Relaxed structures: P-3m1 SrMg2Sb2(0001) on I-42d CuGaSe2(110)

7 cells of SrMg2Sb2(0001) on 3 of CuGaSe2(110), with [1-100] along [1-10]; the film is strained by +0.4% and −3.1% in the plane and +0.9% along its normal. The learned potential PET-MAD placed the film on the substrate, for up to three pairs of terminations. DFT then relaxed up to 6 Å on each side of the interface, with the rest of the substrate held and the rest of the film rigid, and the same atoms of each slab alone.

The interface (36 Cu, 36 Ga, 42 Mg, 42 Sb, 72 Se and 21 Sr atoms), relaxed in r2SCAN+rVV10:
249
Lattice="4.6083 6.4309 0 -15.7654 6.4309 0 0 0 60.48" pbc="T T F"
Se -3.401 2.473 7.439
Se -12.375 8.904 7.439
Se -5.584 8.904 7.439
Se -7.937 5.7 7.78
Se -1.146 5.7 7.78
Se -10.12 12.131 7.78
Cu -8.285 3.41 8.384
Cu -1.493 3.41 8.384
Ga -12.689 6.819 8.359
Ga -5.898 6.819 8.359
Ga 0.893 6.818 8.359
Cu -10.468 9.84 8.384
Cu -4.291 3.028 9.58
Cu -13.265 9.459 9.58
Cu -6.474 9.459 9.58
Se 0.098 2.422 9.793
Se -11.276 5.522 9.789
Se -4.485 5.522 9.789
Se 2.306 5.522 9.789
Ga -9.042 6.434 9.778
Ga -2.25 6.434 9.778
Ga 4.541 6.434 9.778
Se -8.877 8.853 9.793
Se -2.086 8.853 9.793
Se -3.354 2.401 11.724
Ga -7.858 3.226 11.748
Ga -1.067 3.226 11.748
Cu -12.377 6.423 11.734
Cu -5.586 6.423 11.734
Cu 1.205 6.423 11.734
Se -12.328 8.832 11.724
Se -5.537 8.832 11.724
Ga -10.041 9.657 11.748
Se -7.863 5.647 11.768
Se -1.071 5.647 11.768
Se -10.045 12.078 11.768
Cu 0 0 13.727
Se 0.021 2.399 13.742
Ga -4.487 3.215 13.727
Ga 2.304 3.215 13.727
Se -11.239 5.639 13.712
Se -4.448 5.639 13.712
Se 2.343 5.639 13.712
Cu -8.974 6.431 13.727
Cu -2.183 6.431 13.727
Se -8.953 8.83 13.742
Se -2.161 8.83 13.742
Ga -6.67 9.646 13.727
Se -3.356 2.424 15.72
Cu -7.883 3.215 15.705
Cu -1.091 3.215 15.705
Se -7.861 5.615 15.69
Se -1.07 5.615 15.69
Ga -12.37 6.431 15.705
Ga -5.579 6.431 15.705
Ga 1.213 6.431 15.705
Se -12.331 8.855 15.72
Se -5.539 8.855 15.72
Cu -10.066 9.646 15.705
Se -10.044 12.045 15.69
Ga 0 0 17.683
Se 0.039 2.424 17.668
Cu -4.487 3.215 17.683
Cu 2.304 3.215 17.683
Se -11.257 5.615 17.698
Se -4.466 5.615 17.698
Se 2.326 5.615 17.698
Ga -8.974 6.431 17.683
Ga -2.183 6.431 17.683
Se -8.935 8.855 17.668
Se -2.144 8.855 17.668
Cu -6.67 9.646 17.683
Se -3.374 2.399 19.645
Se -12.348 8.83 19.645
Se -5.557 8.83 19.645
Ga -7.883 3.215 19.661
Ga -1.091 3.215 19.661
Se -7.843 5.639 19.676
Se -1.052 5.639 19.676
Cu -12.37 6.431 19.661
Cu -5.579 6.431 19.661
Cu 1.213 6.431 19.661
Ga -10.066 9.646 19.661
Se -10.026 12.07 19.676
Cu 0 0 21.639
Ga -4.487 3.215 21.639
Ga 2.304 3.215 21.639
Se -11.239 5.639 21.623
Se -4.448 5.639 21.623
Se 2.343 5.639 21.623
Cu -8.974 6.431 21.639
Cu -2.183 6.431 21.639
Ga -6.67 9.646 21.639
Se 0.021 2.399 21.654
Se -8.953 8.83 21.654
Se -2.161 8.83 21.654
Se -3.356 2.424 23.632
Cu -7.883 3.215 23.616
Cu -1.091 3.215 23.616
Se -7.861 5.615 23.601
Se -1.07 5.615 23.601
Ga -12.37 6.431 23.616
Ga -5.579 6.431 23.616
Ga 1.213 6.431 23.616
Se -12.331 8.855 23.632
Se -5.539 8.855 23.632
Cu -10.066 9.646 23.616
Se -10.044 12.045 23.601
Se 0.103 2.411 25.501
Se -2.161 8.831 25.543
Cu -4.534 3.22 25.566
Se -11.241 5.59 25.596
Se -4.452 5.603 25.57
Se 2.361 5.567 25.552
Ga -15.743 6.429 25.625
Ga -8.983 6.449 25.573
Ga -2.161 6.409 25.638
Se -8.957 8.878 25.585
Cu -13.391 9.596 25.693
Cu -6.66 9.605 25.657
Ga -1.115 3.197 27.404
Cu 1.097 6.46 27.355
Se -3.368 2.388 27.47
Se -7.784 5.619 27.53
Cu -12.276 6.462 27.541
Cu -5.536 6.45 27.498
Ga -3.248 9.627 27.549
Ga -10.178 9.714 27.531
Se -9.961 12.121 27.645
Se -1.087 5.603 27.671
Se -5.532 8.825 27.658
Se -12.42 8.836 27.762
Cu -9.395 6.469 28.963
Se 2.436 5.756 29.2
Se -1.937 8.665 29.334
Se -0.115 2.419 29.438
Se -4.479 5.526 29.4
Se -8.947 8.759 29.376
Ga -4.227 3.142 29.622
Se -11.417 5.633 29.642
Ga 2.045 3.51 29.723
Ga -6.672 9.637 29.682
Cu -11.012 12.788 29.814
Cu -2.271 6.318 29.897
Mg -1.152 4.047 31.393
Mg -12.918 7.319 31.425
Mg -5.186 6.55 31.646
Mg -9.564 5.261 31.745
Mg 2.597 6.115 31.671
Mg -9.302 9.569 31.793
Mg -1.513 8.819 31.86
Sb -3.24 2.208 32.104
Sb -6.354 9.191 32.292
Sb -10.368 12.134 32.317
Sb 1.493 3.614 32.473
Sb -2.464 6.349 32.571
Sb -6.995 4.793 32.774
Sb -10.667 7.507 32.972
Sr -0.234 1.641 34.547
Sr 0.105 6.249 34.545
Sr -4.201 4.396 34.578
Sr -12.264 5.303 34.606
Sr -3.786 8.957 34.601
Sr -11.804 9.971 34.636
Sr -7.973 7.17 34.659
Sb -1.462 4.082 36.624
Sb -9.536 5.001 36.624
Sb 2.765 5.919 36.624
Sb -5.308 6.838 36.624
Sb -13.382 7.757 36.624
Sb -1.081 8.676 36.624
Sb -9.154 9.594 36.624
Mg -3.015 1.917 37.538
Mg 1.213 3.754 37.538
Mg -6.861 4.673 37.538
Mg -2.634 6.51 37.538
Mg -10.707 7.429 37.538
Mg -6.48 9.266 37.538
Mg -10.326 12.022 37.538
Mg -1.446 4.101 39.531
Mg -9.519 5.019 39.531
Mg 2.781 5.938 39.531
Mg -5.292 6.857 39.531
Mg -13.366 7.776 39.531
Mg -1.065 8.694 39.531
Mg -9.138 9.613 39.531
Sb -3 1.936 40.445
Sb 1.227 3.773 40.445
Sb -6.846 4.692 40.445
Sb -2.619 6.529 40.445
Sb -10.692 7.448 40.445
Sb -6.465 9.285 40.445
Sb -10.311 12.041 40.445
Sr -0.307 1.631 42.484
Sr -4.153 4.387 42.484
Sr -12.226 5.306 42.484
Sr 0.074 6.224 42.484
Sr -7.999 7.143 42.484
Sr -3.772 8.981 42.484
Sr -11.845 9.899 42.484
Sb -1.462 4.082 44.522
Sb -9.536 5.001 44.522
Sb 2.765 5.919 44.522
Sb -5.308 6.838 44.522
Sb -13.382 7.757 44.522
Sb -1.081 8.676 44.522
Sb -9.154 9.594 44.522
Mg -3.015 1.917 45.435
Mg 1.213 3.754 45.435
Mg -6.861 4.673 45.435
Mg -2.634 6.51 45.435
Mg -10.707 7.429 45.435
Mg -6.48 9.266 45.435
Mg -10.326 12.022 45.435
Mg -1.446 4.101 47.428
Mg -9.519 5.019 47.428
Mg 2.781 5.938 47.428
Mg -5.292 6.857 47.428
Mg -13.366 7.776 47.428
Mg -1.065 8.694 47.428
Mg -9.138 9.613 47.428
Sb -3 1.936 48.343
Sb 1.227 3.773 48.343
Sb -6.846 4.692 48.343
Sb -2.619 6.529 48.343
Sb -10.692 7.448 48.343
Sb -6.465 9.285 48.343
Sb -10.311 12.041 48.343
Sr -0.315 1.614 50.36
Sr -4.161 4.37 50.36
Sr -12.234 5.289 50.36
Sr 0.066 6.208 50.36
Sr -8.007 7.127 50.36
Sr -3.78 8.964 50.36
Sr -11.853 9.883 50.36
Sb -1.471 4.067 52.485
Sb -9.544 4.986 52.485
Sb 2.756 5.905 52.485
Sb -5.317 6.824 52.485
Sb -13.391 7.742 52.485
Sb -1.09 8.661 52.485
Sb -9.163 9.58 52.485
Mg -3.028 1.9 53.08
Mg 1.199 3.737 53.08
Mg -6.874 4.656 53.08
Mg -2.647 6.493 53.08
Mg -10.72 7.412 53.08
Mg -6.493 9.249 53.08
Mg -10.339 12.006 53.08

The strained slab of P-3m1 SrMg2Sb2(0001) alone (42 Mg, 42 Sb and 21 Sr atoms), relaxed in r2SCAN+rVV10:
105
Lattice="4.6083 6.4309 0 -15.7654 6.4309 0 0 0 34.56" pbc="T T F"
Mg -1.446 4.118 6.683
Mg -9.519 5.037 6.684
Mg 2.781 5.955 6.683
Mg -5.292 6.873 6.683
Mg -13.366 7.792 6.683
Mg -1.065 8.711 6.683
Mg -9.138 9.63 6.683
Sb -2.999 1.948 7.284
Sb 1.228 3.784 7.283
Sb -6.844 4.704 7.283
Sb -2.617 6.542 7.283
Sb -10.691 7.46 7.288
Sb -6.464 9.297 7.284
Sb -10.31 12.053 7.282
Sr -0.304 1.64 9.405
Sr -4.151 4.396 9.405
Sr -12.225 5.314 9.405
Sr 0.077 6.233 9.405
Sr -7.997 7.152 9.405
Sr -3.77 8.99 9.405
Sr -11.843 9.908 9.405
Sb -1.472 4.079 11.422
Sb -9.545 4.997 11.422
Sb 2.756 5.916 11.422
Sb -5.318 6.835 11.422
Sb -13.391 7.754 11.422
Sb -1.09 8.672 11.422
Sb -9.164 9.591 11.422
Mg -3.024 1.913 12.335
Mg 1.203 3.751 12.335
Mg -6.87 4.669 12.335
Mg -2.643 6.507 12.335
Mg -10.716 7.425 12.335
Mg -6.489 9.263 12.335
Mg -10.335 12.019 12.335
Mg -1.455 4.097 14.328
Mg -9.529 5.016 14.328
Mg 2.772 5.935 14.328
Mg -5.302 6.854 14.328
Mg -13.375 7.772 14.328
Mg -1.074 8.691 14.328
Mg -9.148 9.61 14.328
Sb -3.01 1.932 15.243
Sb 1.218 3.77 15.243
Sb -6.856 4.689 15.243
Sb -2.628 6.526 15.243
Sb -10.702 7.445 15.243
Sb -6.474 9.282 15.243
Sb -10.32 12.038 15.243
Sr -0.316 1.628 17.282
Sr -4.162 4.384 17.282
Sr -12.236 5.303 17.282
Sr 0.065 6.221 17.282
Sr -8.008 7.14 17.282
Sr -3.781 8.977 17.282
Sr -11.854 9.896 17.282
Sb -1.472 4.079 19.32
Sb -9.545 4.997 19.32
Sb 2.756 5.916 19.32
Sb -5.318 6.835 19.32
Sb -13.391 7.754 19.32
Sb -1.09 8.672 19.32
Sb -9.164 9.591 19.32
Mg -3.024 1.913 20.233
Mg 1.203 3.751 20.233
Mg -6.87 4.669 20.233
Mg -2.643 6.507 20.233
Mg -10.716 7.425 20.233
Mg -6.489 9.263 20.233
Mg -10.335 12.019 20.233
Mg -1.455 4.097 22.226
Mg -9.529 5.016 22.226
Mg 2.772 5.935 22.226
Mg -5.302 6.854 22.226
Mg -13.375 7.772 22.226
Mg -1.074 8.691 22.226
Mg -9.148 9.61 22.226
Sb -3.01 1.932 23.14
Sb 1.218 3.77 23.14
Sb -6.856 4.689 23.14
Sb -2.628 6.526 23.14
Sb -10.702 7.445 23.14
Sb -6.474 9.282 23.14
Sb -10.32 12.038 23.14
Sr -0.324 1.611 25.157
Sr -4.17 4.367 25.157
Sr -12.244 5.286 25.157
Sr 0.057 6.205 25.157
Sr -8.017 7.123 25.157
Sr -3.789 8.961 25.157
Sr -11.863 9.879 25.157
Sb -1.481 4.064 27.282
Sb -9.554 4.983 27.282
Sb 2.747 5.902 27.282
Sb -5.327 6.82 27.282
Sb -13.4 7.739 27.282
Sb -1.099 8.658 27.282
Sb -9.173 9.576 27.282
Mg -3.037 1.897 27.877
Mg 1.19 3.734 27.877
Mg -6.883 4.653 27.877
Mg -2.656 6.49 27.877
Mg -10.73 7.409 27.877
Mg -6.502 9.246 27.877
Mg -10.348 12.002 27.877
